Relaxed structures from a DFT study of interstitial H in amorphous In-W oxide (In:W = 14:1)

They can include metastable forms and reference structures, such as a clean host or a free molecule. Learned potentials proposed many of the starting structures, and made any amorphous part.

A periodic cell (HIn56O96W4, charge +1), relaxed in r2SCAN:
157
Lattice="12.7245 0 0 0 12.7245 0 0 0 12.7245" pbc="T T T"
O 9.82 6.169 0.045
In 11.52 1.745 0.06
O 0.839 2.697 0.091
O 7.738 0.042 0.154
In 5.553 0.157 0.423
In 1.996 0.932 0.422
O 11.014 3.691 0.415
O 4.035 3.845 0.383
In 1.831 6.423 0.446
In 8.874 4.281 0.61
O 6.866 5.085 0.581
W 6.469 7.031 0.597
O 12.542 5.868 0.655
O 1.223 10.388 0.863
O 3.612 12.42 0.894
O 5.783 8.627 1.201
In 12.221 11.7 1.199
O 11.538 8.371 1.318
O 10.923 0.624 1.733
O 8.516 2.471 1.711
In 0.103 3.979 1.695
O 2.073 4.87 1.843
O 8.349 10.398 1.779
In 10.816 6.48 1.94
O 7.736 7.132 1.877
O 1.151 0.049 2.158
In 8.325 0.414 2.17
O 2.626 2.368 2.196
W 3.76 3.786 2.156
O 1.789 7.482 2.221
In 0.531 9.029 2.337
O 4.973 5.591 2.419
O 6.19 12.306 2.362
In 2.906 11.438 2.598
O 9.365 5.002 2.663
In 6.412 10.062 2.693
O 5.116 2.802 2.828
O 11.809 10.53 2.964
O 12.223 5.384 3.28
O 12.606 2.644 3.426
In 9.718 9.975 3.365
O 4.452 10.202 3.36
O 9.995 7.759 3.53
In 8.4 3.255 3.63
In 11.142 0.902 3.834
In 1.565 1.408 3.813
In 1.447 6.158 3.813
In 8.259 6.494 3.773
O 9.498 12.217 3.775
O 3.278 4.649 3.926
O 1.776 10.088 3.862
In 5.412 0.911 3.964
O 7.492 1.33 3.992
O 3.364 0.278 4.098
W 4.842 6.3 4.09
O 6.19 7.449 4.145
O 3.403 7.336 4.321
O 7.741 10.065 4.401
O 10.191 2.656 4.694
O 0.155 0.073 4.788
O 7.573 4.749 4.774
O 0.197 7.833 4.947
In 0.05 10.574 4.904
In 11.92 4.094 4.974
In 3.56 9.48 5.069
O 10.746 9.752 5.329
In 7.971 12.248 5.312
In 10.79 7.527 5.489
O 5.094 5.358 5.608
O 4.877 2.078 5.749
O 2.02 2.277 5.747
In 3.629 3.728 5.727
O 1.095 5.154 5.695
O 5.908 12.292 5.659
O 8.46 7.216 5.812
O 10.743 5.412 6.095
O 10.729 0.256 6.318
In 7.546 9.022 6.297
In 3.305 0.638 6.365
O 3.214 11.197 6.394
O 5.456 9.297 6.455
O 8.077 1.09 6.713
In 9.826 2.113 6.68
In 7.312 5.545 6.683
O 2.756 8.413 6.714
In 0.969 7.228 6.818
In 0.003 0.599 6.905
O 12.114 2.751 6.928
O 0.079 10.901 6.981
O 8.444 10.896 6.969
In 10.558 11.021 6.954
In 6.296 1.78 7.341
In 5.203 11.266 7.324
In 1.14 3.823 7.595
O 11.296 7.66 7.555
O 6.463 3.866 7.726
O 3.195 4.135 7.68
O 1.81 0.344 7.824
O 5.879 6.609 7.868
In 4.438 8.165 8.008
In 1.99 10.519 8.041
O 4.671 0.626 8.136
In 10.771 5.682 8.19
O 0.474 5.736 8.278
O 8.044 8.6 8.408
O 9.607 2.949 8.493
O 8.623 5.69 8.522
O 1.087 8.563 8.673
In 4.746 4.962 8.806
O 4.026 10.181 8.848
O 10.547 10.535 8.954
O 11.993 0.468 9.094
In 11.816 8.898 9.142
O 6.385 11.059 9.06
In 8.403 10.461 9.168
In 7.905 3.838 9.407
O 3.431 6.716 9.364
O 6.892 1.805 9.498
In 11.368 2.492 9.53
O 0.868 2.77 9.534
In 7.217 7.101 9.575
In 1.289 0.586 9.866
O 11.185 4.539 9.898
In 1.276 6.782 9.932
O 5.564 8.474 9.941
O 1.779 11.322 9.969
In 4.806 1.434 10.152
O 6.364 5.226 10.235
O 4.24 3.523 10.32
W 5.273 10.495 10.518
O 11.849 7.299 10.625
O 8.877 11.93 10.569
In 11.116 11.929 10.665
O 12.337 10.005 10.899
O 4.92 12.203 11.043
O 10.372 1.37 11.101
In 2.23 3.408 11.135
In 8.146 1.237 11.155
O 2.781 1.354 11.165
In 4.049 7.683 11.168
O 9.22 9.087 11.288
O 1.606 5.302 11.366
O 8.174 3.362 11.467
O 3.848 9.81 11.53
H 8.595 8.368 11.567
In 1.669 10.077 11.586
O 6.64 10.255 11.632
In 11.431 5.424 11.698
O 1.966 7.939 11.665
O 7.317 7.449 11.811
In 5.843 3.962 11.899
O 0.114 0.129 12.049
O 5.822 1.847 12.021
In 11.137 8.783 12.127
In 8.563 10.829 12.478
O 4.723 6.497 12.648
O 10.675 11.01 12.637

A periodic cell (HIn56O96W4, charge +1), relaxed in HSE06:
157
Lattice="12.7245 0 0 0 12.7245 0 0 0 12.7245" pbc="T T T"
In 11.532 1.74 0.034
O 7.731 0.049 0.143
O 0.84 2.691 0.079
O 9.795 6.124 0.084
In 5.544 0.158 0.407
In 1.996 0.931 0.42
O 11.005 3.667 0.407
O 4.087 3.851 0.42
In 1.777 6.425 0.452
In 8.865 4.25 0.639
O 6.877 5.098 0.564
O 12.519 5.829 0.621
W 6.524 7.049 0.577
O 1.179 10.369 0.813
O 3.611 12.421 0.891
O 5.879 8.654 1.188
In 12.236 11.711 1.185
O 11.559 8.334 1.319
O 10.972 0.632 1.712
In 0.097 3.968 1.679
O 8.527 2.452 1.752
O 2.066 4.859 1.818
O 8.367 10.469 1.793
In 10.807 6.464 1.949
O 7.75 7.103 1.888
O 1.181 0.027 2.159
In 8.281 0.399 2.18
O 2.608 2.374 2.181
W 3.736 3.799 2.161
O 1.739 7.457 2.236
In 0.542 9.046 2.316
O 4.932 5.571 2.432
O 6.168 12.319 2.351
In 2.945 11.465 2.619
O 9.361 4.986 2.684
In 6.422 10.083 2.696
O 5.052 2.816 2.888
O 11.808 10.528 2.939
O 12.22 5.368 3.265
O 12.603 2.651 3.413
In 9.719 9.985 3.378
O 4.457 10.194 3.367
O 9.995 7.753 3.548
In 8.41 3.243 3.661
In 11.136 0.945 3.783
In 1.565 1.414 3.796
In 1.414 6.156 3.842
In 8.261 6.479 3.789
O 9.498 12.253 3.783
O 3.23 4.671 3.936
O 1.77 10.103 3.851
In 5.407 0.92 3.987
O 7.471 1.328 3.994
O 3.37 0.28 4.101
W 4.809 6.29 4.086
O 6.168 7.407 4.127
O 3.391 7.342 4.342
O 7.749 10.062 4.394
O 10.198 2.644 4.719
O 0.113 0.118 4.771
O 7.614 4.736 4.808
In 0.051 10.658 4.86
In 11.922 4.093 4.973
O 0.205 7.759 4.989
In 3.553 9.484 5.074
O 10.786 9.756 5.313
In 7.979 12.259 5.326
In 10.807 7.523 5.494
O 5.094 5.333 5.577
O 2.036 2.259 5.71
In 3.619 3.715 5.711
O 1.063 5.107 5.7
O 5.923 12.281 5.662
O 4.868 2.07 5.773
O 8.428 7.218 5.816
O 10.749 5.415 6.089
In 7.544 9.025 6.3
O 10.732 0.241 6.396
In 3.301 0.645 6.376
O 3.216 11.207 6.4
O 5.459 9.298 6.46
O 8.065 1.114 6.7
In 9.833 2.09 6.698
In 7.286 5.54 6.688
O 2.754 8.442 6.735
In 0.983 7.233 6.845
In 0 0.614 6.904
O 12.126 2.751 6.94
O 0.11 10.924 6.935
O 8.472 10.883 6.951
In 10.59 10.994 6.951
In 5.197 11.267 7.32
In 6.293 1.786 7.353
In 1.135 3.846 7.599
O 11.239 7.644 7.58
O 6.452 3.861 7.74
O 3.189 4.147 7.656
O 1.801 0.392 7.815
O 5.855 6.597 7.87
In 4.445 8.171 8.014
In 1.987 10.487 8.024
O 4.68 0.631 8.143
In 10.725 5.665 8.168
O 0.508 5.758 8.285
O 8.021 8.61 8.422
O 9.615 2.968 8.487
O 8.596 5.679 8.523
O 1.051 8.556 8.672
In 4.727 4.955 8.814
O 4.035 10.178 8.839
O 10.553 10.512 8.941
O 6.384 11.047 9.044
O 12.008 0.475 9.12
In 8.407 10.474 9.145
In 11.785 8.856 9.169
In 7.892 3.829 9.409
O 3.434 6.734 9.368
O 6.901 1.8 9.507
In 11.373 2.502 9.522
O 0.86 2.784 9.531
In 7.198 7.096 9.568
In 1.297 0.579 9.852
O 11.2 4.56 9.879
O 5.557 8.469 9.95
O 1.771 11.311 9.934
In 1.28 6.78 9.951
In 4.806 1.433 10.156
O 6.351 5.216 10.232
O 4.229 3.512 10.319
W 5.281 10.488 10.504
O 8.891 11.923 10.558
O 11.86 7.307 10.674
In 11.122 11.925 10.65
O 12.336 10.009 10.882
O 4.929 12.19 11.027
In 8.161 1.231 11.148
O 10.377 1.378 11.085
In 2.211 3.399 11.117
O 2.767 1.35 11.154
In 4.043 7.68 11.174
O 9.255 9.097 11.337
O 1.708 5.32 11.368
O 8.166 3.349 11.47
O 3.853 9.809 11.504
H 8.632 8.37 11.581
In 1.672 10.076 11.554
O 6.652 10.262 11.598
In 11.363 5.429 11.693
O 1.972 7.943 11.675
O 7.373 7.446 11.794
In 5.855 3.958 11.9
O 5.797 1.848 12.021
O 0.126 0.133 12.051
In 11.172 8.831 12.154
In 8.573 10.842 12.475
O 10.685 11.033 12.625
O 4.79 6.554 12.655

A periodic cell (HIn56O96W4, charge +1), relaxed in r2SCAN:
157
Lattice="12.7245 0 0 0 12.7245 0 0 0 12.7245" pbc="T T T"
In 11.534 1.795 0.075
O 4.292 6.526 0.08
O 7.868 0.083 0.22
O 0.869 2.71 0.18
O 4.007 3.843 0.33
In 2.036 0.891 0.404
In 5.683 12.704 0.443
O 11.041 3.757 0.456
In 2.059 6.368 0.481
In 8.881 4.355 0.576
O 6.815 4.993 0.582
O 12.668 5.89 0.764
W 6.2 6.915 0.84
O 1.217 10.474 0.801
O 3.692 12.404 0.883
O 11.382 8.419 1.174
In 12.184 11.758 1.162
O 5.587 8.543 1.407
O 8.555 2.572 1.731
O 8.338 10.19 1.711
O 10.991 0.737 1.802
In 0.187 3.995 1.786
In 10.88 6.507 1.949
O 7.646 7.098 1.891
O 1.187 0.058 2.148
W 3.878 3.7 2.128
O 2.172 4.906 2.061
In 0.431 9.061 2.111
In 8.412 0.527 2.179
O 2.691 2.363 2.222
O 1.742 7.571 2.168
O 5.153 5.726 2.374
O 6.302 12.289 2.418
O 5.275 2.661 2.555
O 9.375 5.085 2.616
In 2.912 11.428 2.575
In 6.428 10.067 2.669
O 11.814 10.529 2.908
In 9.743 9.958 3.286
O 12.222 5.406 3.361
O 4.49 10.278 3.393
O 12.665 2.679 3.505
In 8.401 3.336 3.641
O 10.054 7.755 3.578
O 9.513 12.222 3.743
In 1.588 1.389 3.826
In 1.408 6.3 3.767
In 8.292 6.547 3.781
O 1.784 10.049 3.805
In 11.16 0.923 3.901
O 3.806 4.513 3.892
In 5.452 0.915 3.954
O 7.535 1.392 4.022
O 3.396 0.289 4.087
W 4.897 6.286 4.144
O 3.451 7.319 4.206
O 6.243 7.454 4.26
O 7.781 10.101 4.348
O 10.198 2.727 4.715
O 0.19 0.054 4.783
O 7.506 4.829 4.773
In 0.076 10.534 4.856
In 11.968 4.103 5.043
In 3.575 9.504 5.041
O 0.225 7.822 5.085
O 10.77 9.771 5.292
In 7.991 12.254 5.292
O 1.459 5.174 5.6
In 10.832 7.558 5.589
O 4.88 2.154 5.7
O 5.935 12.308 5.665
O 2.032 2.271 5.775
In 3.553 3.807 5.793
O 4.974 5.546 5.809
O 8.493 7.234 5.849
O 10.935 5.482 6.236
In 7.535 9.052 6.154
O 10.747 0.275 6.258
In 3.339 0.647 6.345
O 3.238 11.198 6.372
O 5.513 9.333 6.481
O 8.107 1.053 6.743
In 9.833 2.117 6.683
In 7.309 5.629 6.743
O 2.895 8.356 6.665
In 1.237 7.097 6.77
In 0.034 0.55 6.915
O 12.161 2.737 6.898
O 0.087 10.913 6.936
In 10.552 11.032 6.92
O 8.433 10.839 6.975
In 6.323 1.835 7.268
In 5.239 11.285 7.363
In 1.148 3.73 7.703
O 6.49 3.919 7.709
O 10.77 7.823 7.733
O 3.193 4.076 7.79
O 1.849 0.324 7.86
O 5.967 6.664 8.035
In 4.515 8.179 8.025
In 1.984 10.521 7.998
O 4.726 0.641 8.05
O 0.487 5.713 8.21
H 9.047 8.125 8.17
In 10.817 5.772 8.376
O 8.145 8.482 8.385
O 9.616 2.983 8.475
O 1.047 8.501 8.551
O 8.637 5.745 8.66
In 4.776 4.972 8.839
O 3.971 10.137 8.792
O 10.57 10.614 8.926
O 11.968 0.458 9.075
In 11.831 8.942 9.142
O 6.404 10.926 9.142
In 8.445 10.423 9.239
In 7.918 3.848 9.411
O 3.444 6.718 9.362
O 6.88 1.859 9.458
In 11.344 2.451 9.542
O 0.858 2.723 9.581
In 7.243 7.105 9.843
In 1.258 0.521 9.909
In 1.266 6.756 9.902
O 1.471 11.184 9.918
O 11.226 4.463 9.963
O 5.601 8.561 10.03
In 4.785 1.449 10.065
O 4.247 3.501 10.34
O 6.355 5.176 10.294
O 11.77 7.118 10.412
W 5.129 10.547 10.549
O 8.813 12.005 10.531
O 4.434 12.162 10.563
In 11.054 11.922 10.687
In 8.136 1.221 11.147
O 10.377 1.402 11.13
O 8.952 9.181 11.075
O 12.084 9.787 11.052
O 2.75 1.357 11.167
In 2.236 3.393 11.165
In 4.055 7.684 11.174
O 1.449 5.245 11.372
O 8.151 3.34 11.485
O 3.72 9.774 11.486
In 1.462 9.945 11.547
O 1.901 7.868 11.619
In 11.696 5.321 11.745
O 5.823 1.637 11.939
In 5.89 3.805 11.9
O 0.146 0.178 12.023
O 6.866 7.345 11.975
In 10.663 8.347 11.962
O 6.287 10.783 11.955
In 8.528 10.794 12.446
O 9.975 6.271 12.648
O 10.571 11.298 12.654

A periodic cell (HIn56O96W4, charge +1), relaxed in HSE06:
157
Lattice="12.7245 0 0 0 12.7245 0 0 0 12.7245" pbc="T T T"
In 11.547 1.791 0.06
O 4.307 6.558 0.088
O 7.862 0.092 0.225
O 0.871 2.703 0.172
In 2.034 0.883 0.399
O 11.03 3.744 0.431
O 4.047 3.839 0.356
In 5.673 12.692 0.426
In 2.033 6.374 0.473
In 8.87 4.344 0.593
O 6.81 4.986 0.568
O 12.655 5.867 0.729
W 6.205 6.911 0.826
O 1.182 10.462 0.776
O 3.692 12.403 0.883
O 11.39 8.398 1.184
In 12.199 11.766 1.157
O 5.636 8.544 1.399
O 8.345 10.227 1.732
O 11.056 0.75 1.791
O 8.575 2.563 1.76
In 0.184 3.994 1.763
In 10.876 6.497 1.949
O 7.622 7.05 1.907
O 2.163 4.907 2.023
W 3.858 3.714 2.135
In 0.43 9.072 2.109
O 1.22 0.045 2.153
In 8.359 0.528 2.196
O 2.687 2.373 2.214
O 1.696 7.553 2.171
O 5.133 5.717 2.376
O 6.278 12.296 2.407
O 5.234 2.697 2.63
O 9.375 5.083 2.611
In 2.942 11.451 2.597
In 6.431 10.074 2.677
O 11.808 10.53 2.898
O 12.216 5.399 3.332
In 9.74 9.966 3.303
O 4.488 10.259 3.401
O 12.683 2.698 3.493
O 10.04 7.754 3.592
In 8.435 3.326 3.66
O 9.51 12.261 3.743
In 1.595 1.398 3.817
In 1.384 6.291 3.769
In 8.295 6.535 3.793
O 1.778 10.077 3.81
In 11.166 0.96 3.864
O 3.723 4.547 3.893
In 5.453 0.913 3.974
O 7.518 1.395 4.021
O 3.406 0.292 4.095
W 4.869 6.293 4.123
O 3.429 7.321 4.222
O 6.217 7.433 4.237
O 7.783 10.109 4.351
O 10.223 2.716 4.727
O 0.163 0.093 4.774
O 7.606 4.812 4.815
In 0.068 10.597 4.831
In 12.003 4.119 5.04
In 3.553 9.509 5.049
O 0.212 7.792 5.093
O 10.787 9.782 5.292
In 8.002 12.262 5.306
O 1.378 5.165 5.593
In 10.834 7.562 5.59
O 4.897 2.13 5.72
O 2.072 2.264 5.746
O 5.028 5.506 5.748
O 5.954 12.291 5.675
In 3.597 3.775 5.775
O 8.454 7.25 5.858
O 10.93 5.482 6.216
In 7.532 9.069 6.158
O 10.754 0.266 6.313
In 3.34 0.642 6.356
O 3.24 11.199 6.388
O 5.517 9.326 6.496
O 8.11 1.083 6.719
In 9.852 2.108 6.687
In 7.288 5.62 6.743
O 2.888 8.352 6.67
In 1.222 7.102 6.772
In 0.033 0.562 6.915
O 12.193 2.746 6.889
O 0.106 10.934 6.908
In 10.566 11.023 6.929
O 8.45 10.827 6.978
In 6.332 1.828 7.284
In 5.239 11.277 7.366
In 1.157 3.757 7.696
O 6.477 3.907 7.718
O 3.193 4.119 7.742
O 10.77 7.79 7.742
O 1.84 0.352 7.853
O 5.935 6.646 8.031
In 4.505 8.177 8.029
In 1.977 10.508 7.999
O 4.738 0.639 8.052
O 0.505 5.728 8.214
H 9.031 8.101 8.208
In 10.783 5.737 8.331
O 8.145 8.469 8.442
O 9.634 2.991 8.465
O 8.612 5.721 8.648
O 1.025 8.504 8.552
In 4.757 4.961 8.849
O 3.975 10.128 8.786
O 10.571 10.591 8.921
O 11.978 0.464 9.098
O 6.409 10.893 9.137
In 11.812 8.91 9.158
In 8.453 10.414 9.266
In 7.911 3.83 9.404
O 3.444 6.725 9.371
O 6.891 1.849 9.467
In 11.353 2.46 9.543
O 0.861 2.733 9.563
In 7.198 7.072 9.829
In 1.261 0.518 9.9
O 11.248 4.483 9.934
In 1.261 6.753 9.911
O 1.487 11.186 9.908
O 5.589 8.548 10.044
In 4.791 1.442 10.068
O 4.234 3.48 10.33
O 6.341 5.151 10.287
O 11.784 7.135 10.463
W 5.13 10.539 10.54
O 8.825 12.016 10.527
O 4.45 12.15 10.537
In 11.054 11.92 10.679
O 12.08 9.799 11.04
O 10.388 1.42 11.122
O 8.992 9.231 11.125
In 8.151 1.22 11.151
O 2.739 1.351 11.159
In 2.219 3.381 11.151
In 4.034 7.69 11.177
O 1.514 5.252 11.365
O 8.147 3.332 11.483
O 3.722 9.779 11.468
In 1.448 9.949 11.532
O 1.898 7.879 11.617
In 11.64 5.326 11.739
O 5.814 1.629 11.938
In 5.893 3.791 11.898
O 6.282 10.794 11.936
O 0.165 0.184 12.027
O 6.89 7.325 11.975
In 10.679 8.358 11.982
In 8.554 10.821 12.468
O 10.587 11.341 12.648
O 9.961 6.269 12.663

A periodic cell (HIn56O96W4, charge +1), relaxed in r2SCAN:
157
Lattice="12.7245 0 0 0 12.7245 0 0 0 12.7245" pbc="T T T"
In 11.52 1.792 0.085
O 4.343 6.602 0.132
O 7.879 0.076 0.191
O 0.845 2.716 0.162
In 2.038 0.931 0.426
O 11.031 3.757 0.448
O 4.07 3.878 0.362
In 5.681 12.678 0.444
In 2.042 6.389 0.508
In 8.888 4.366 0.576
O 6.819 5.047 0.563
O 12.656 5.891 0.747
W 6.242 6.944 0.793
O 1.222 10.464 0.844
O 3.688 12.43 0.913
O 11.412 8.417 1.166
H 9.704 10.482 1.204
In 12.187 11.752 1.163
O 5.686 8.619 1.405
O 8.824 10.225 1.586
O 8.545 2.571 1.701
O 10.932 0.718 1.812
In 0.183 3.999 1.775
In 10.888 6.507 1.94
O 7.668 7.116 1.883
O 2.164 4.898 2.024
In 8.509 0.508 2.135
W 3.873 3.728 2.148
O 1.158 0.08 2.153
O 2.69 2.37 2.194
O 1.737 7.549 2.215
In 0.428 9.044 2.168
O 5.135 5.682 2.403
O 6.358 12.146 2.386
O 5.245 2.677 2.639
O 9.372 5.082 2.602
In 2.853 11.425 2.567
In 6.303 10.01 2.824
O 11.806 10.538 2.931
O 12.213 5.399 3.337
O 4.373 10.248 3.422
O 12.668 2.669 3.494
In 9.78 9.922 3.479
In 8.411 3.314 3.625
O 10.066 7.738 3.566
In 1.61 1.418 3.827
In 1.4 6.278 3.831
In 8.28 6.535 3.767
O 1.741 10.051 3.818
O 9.533 12.185 3.778
In 5.468 0.859 3.923
In 11.181 0.919 3.919
O 7.544 1.341 3.931
O 3.668 4.535 3.922
O 3.401 0.287 4.075
W 4.884 6.28 4.145
O 6.219 7.456 4.236
O 3.427 7.299 4.263
O 7.777 9.977 4.303
O 10.206 2.71 4.697
O 0.216 0.071 4.803
O 7.553 4.804 4.777
In 0.072 10.564 4.88
In 11.982 4.112 5.04
O 0.213 7.808 4.999
In 3.485 9.468 5.079
In 8.012 12.299 5.284
O 10.798 9.74 5.365
In 10.816 7.48 5.548
O 5.956 12.217 5.58
O 4.952 2.086 5.692
O 1.242 5.134 5.658
O 2.082 2.28 5.782
In 3.692 3.739 5.802
O 5.054 5.48 5.765
O 8.522 7.231 5.812
O 10.835 5.404 6.233
O 10.758 0.295 6.272
In 3.35 0.631 6.345
In 7.542 9.021 6.271
O 5.465 9.309 6.445
O 3.225 11.2 6.376
O 8.107 1.139 6.668
In 9.864 2.164 6.687
In 7.369 5.633 6.74
O 2.783 8.351 6.704
In 0.047 0.574 6.933
O 12.162 2.727 6.922
In 0.985 7.223 6.861
O 8.451 10.896 6.907
In 10.568 11.062 6.945
O 0.094 10.927 6.957
In 6.35 1.859 7.316
In 5.248 11.269 7.316
In 1.192 3.779 7.617
O 11.378 7.716 7.571
O 6.525 3.937 7.72
O 3.254 4.079 7.765
O 1.865 0.315 7.871
O 4.75 0.636 8.038
O 5.942 6.662 7.984
In 4.47 8.167 8.01
In 1.982 10.558 8.035
O 0.533 5.698 8.282
O 7.999 8.571 8.333
In 10.861 5.794 8.371
O 9.59 2.893 8.533
O 8.688 5.76 8.615
O 1.121 8.57 8.712
In 4.809 4.993 8.845
O 3.968 10.15 8.776
O 10.574 10.58 8.928
O 11.985 0.453 9.094
O 6.373 11.013 9.138
In 11.856 8.957 9.181
In 8.423 10.383 9.158
In 7.953 3.902 9.422
O 3.47 6.718 9.403
O 6.872 1.887 9.476
In 11.374 2.457 9.537
O 0.885 2.742 9.532
In 7.274 7.201 9.736
In 1.275 0.546 9.915
In 1.304 6.764 9.936
O 11.196 4.464 9.966
O 5.57 8.597 10.034
O 1.463 11.217 9.957
In 4.79 1.45 10.075
O 4.271 3.517 10.347
O 6.397 5.237 10.288
O 11.736 7.138 10.417
O 8.811 12.017 10.432
W 5.086 10.572 10.497
O 4.36 12.176 10.55
In 11.066 11.917 10.686
In 8.151 1.243 11.118
O 10.379 1.394 11.13
In 2.229 3.413 11.127
O 8.947 9.177 11.055
O 12.071 9.819 11.093
O 2.747 1.389 11.185
In 4.06 7.715 11.196
O 1.473 5.257 11.398
O 8.141 3.357 11.493
O 3.691 9.805 11.475
In 1.457 9.955 11.572
In 11.682 5.328 11.737
O 1.91 7.876 11.668
In 5.909 3.819 11.883
O 6.251 10.817 11.931
O 5.824 1.63 11.954
O 6.905 7.398 11.951
In 10.641 8.349 11.976
O 0.125 0.171 12.057
In 8.417 10.841 12.236
O 9.966 6.278 12.65
O 10.519 11.306 12.665

A periodic cell (HIn56O96W4, charge +1), relaxed in HSE06:
157
Lattice="12.7245 0 0 0 12.7245 0 0 0 12.7245" pbc="T T T"
In 11.516 1.757 0.063
O 0.816 2.699 0.133
O 4.636 6.65 0.081
O 7.878 0.086 0.194
In 2.045 0.947 0.435
O 10.989 3.714 0.411
O 4.199 3.836 0.44
In 5.676 12.667 0.42
O 6.87 5.115 0.534
In 1.856 6.407 0.49
In 8.884 4.344 0.616
W 6.441 7.043 0.644
O 12.574 5.824 0.701
O 1.225 10.426 0.854
O 3.69 12.431 0.904
O 11.469 8.379 1.202
H 9.739 10.663 1.224
In 12.221 11.746 1.159
O 5.897 8.716 1.27
O 8.885 10.336 1.604
O 8.521 2.557 1.736
In 0.161 3.961 1.746
O 10.96 0.711 1.798
O 2.149 4.856 1.834
O 7.736 7.11 1.899
In 10.888 6.49 1.962
O 1.185 0.056 2.153
In 8.462 0.493 2.155
O 2.659 2.376 2.183
W 3.815 3.78 2.178
In 0.459 9.044 2.221
O 1.672 7.468 2.258
O 6.329 12.159 2.374
O 5.03 5.565 2.468
O 9.397 5.056 2.623
In 2.884 11.432 2.57
In 6.305 10.026 2.818
O 5.116 2.771 2.881
O 11.813 10.541 2.926
O 12.25 5.361 3.311
O 4.362 10.181 3.392
O 12.659 2.655 3.472
In 9.787 9.915 3.483
O 10.072 7.727 3.588
In 8.427 3.288 3.655
In 1.618 1.414 3.81
In 8.288 6.515 3.778
O 1.737 10.067 3.835
O 9.528 12.22 3.794
In 11.182 0.942 3.877
O 7.514 1.335 3.935
O 3.322 4.638 3.948
In 1.422 6.196 3.898
In 5.451 0.863 3.959
O 3.404 0.262 4.075
W 4.837 6.284 4.121
O 6.169 7.438 4.171
O 3.394 7.313 4.331
O 7.782 9.966 4.286
O 10.214 2.681 4.717
O 0.183 0.11 4.796
O 7.66 4.781 4.816
In 0.071 10.654 4.858
In 11.961 4.101 5.026
O 0.216 7.725 5.039
In 3.479 9.476 5.092
In 8.019 12.307 5.303
O 10.832 9.742 5.352
O 5.12 5.36 5.629
In 10.825 7.483 5.554
O 5.971 12.2 5.59
O 4.924 2.06 5.735
In 3.667 3.702 5.739
O 1.119 5.06 5.712
O 2.081 2.234 5.757
O 8.472 7.24 5.806
O 10.8 5.404 6.197
O 10.761 0.273 6.335
In 7.537 9.032 6.276
In 3.336 0.624 6.373
O 3.237 11.205 6.393
O 5.464 9.305 6.456
O 8.086 1.166 6.653
In 9.867 2.13 6.703
In 7.349 5.608 6.725
O 2.758 8.4 6.745
In 0.044 0.592 6.94
In 0.966 7.264 6.907
O 0.117 10.942 6.931
O 8.475 10.883 6.896
In 10.59 11.035 6.944
O 12.152 2.72 6.951
In 6.336 1.856 7.335
In 5.248 11.267 7.322
In 1.175 3.824 7.603
O 11.31 7.695 7.608
O 6.501 3.927 7.728
O 3.243 4.12 7.693
O 1.848 0.319 7.875
O 5.887 6.637 7.931
In 4.457 8.177 8.024
In 1.976 10.544 8.036
O 4.753 0.632 8.06
O 0.535 5.735 8.296
In 10.81 5.745 8.298
O 7.99 8.58 8.345
O 9.594 2.917 8.521
O 8.651 5.733 8.585
O 1.069 8.573 8.733
In 4.772 4.979 8.839
O 3.976 10.149 8.782
O 10.584 10.568 8.919
O 11.998 0.454 9.127
O 6.377 10.975 9.124
In 11.807 8.917 9.229
In 8.438 10.383 9.17
In 7.927 3.885 9.412
O 3.455 6.732 9.411
O 6.876 1.885 9.485
In 11.377 2.463 9.518
O 0.881 2.754 9.508
In 7.236 7.169 9.66
In 1.276 0.533 9.918
O 11.211 4.487 9.914
In 1.282 6.768 9.959
O 5.566 8.568 10.049
O 1.51 11.215 9.958
In 4.794 1.456 10.097
O 6.37 5.239 10.266
O 4.252 3.514 10.35
O 8.817 12.035 10.422
O 11.769 7.163 10.517
W 5.096 10.564 10.489
O 4.397 12.169 10.554
In 11.064 11.91 10.676
In 8.156 1.252 11.123
O 10.38 1.415 11.108
In 2.192 3.4 11.095
O 9.074 9.274 11.072
O 12.096 9.841 11.099
O 2.735 1.391 11.179
In 4.042 7.704 11.201
O 1.554 5.271 11.387
O 8.125 3.366 11.493
O 3.709 9.797 11.463
In 1.465 9.974 11.577
In 11.545 5.322 11.719
O 1.931 7.883 11.698
In 5.926 3.849 11.889
O 7.216 7.457 11.866
O 6.277 10.826 11.892
O 5.83 1.634 11.958
In 10.679 8.381 12.037
O 0.155 0.16 12.065
In 8.445 10.871 12.239
O 9.938 6.288 12.691
O 10.55 11.36 12.661
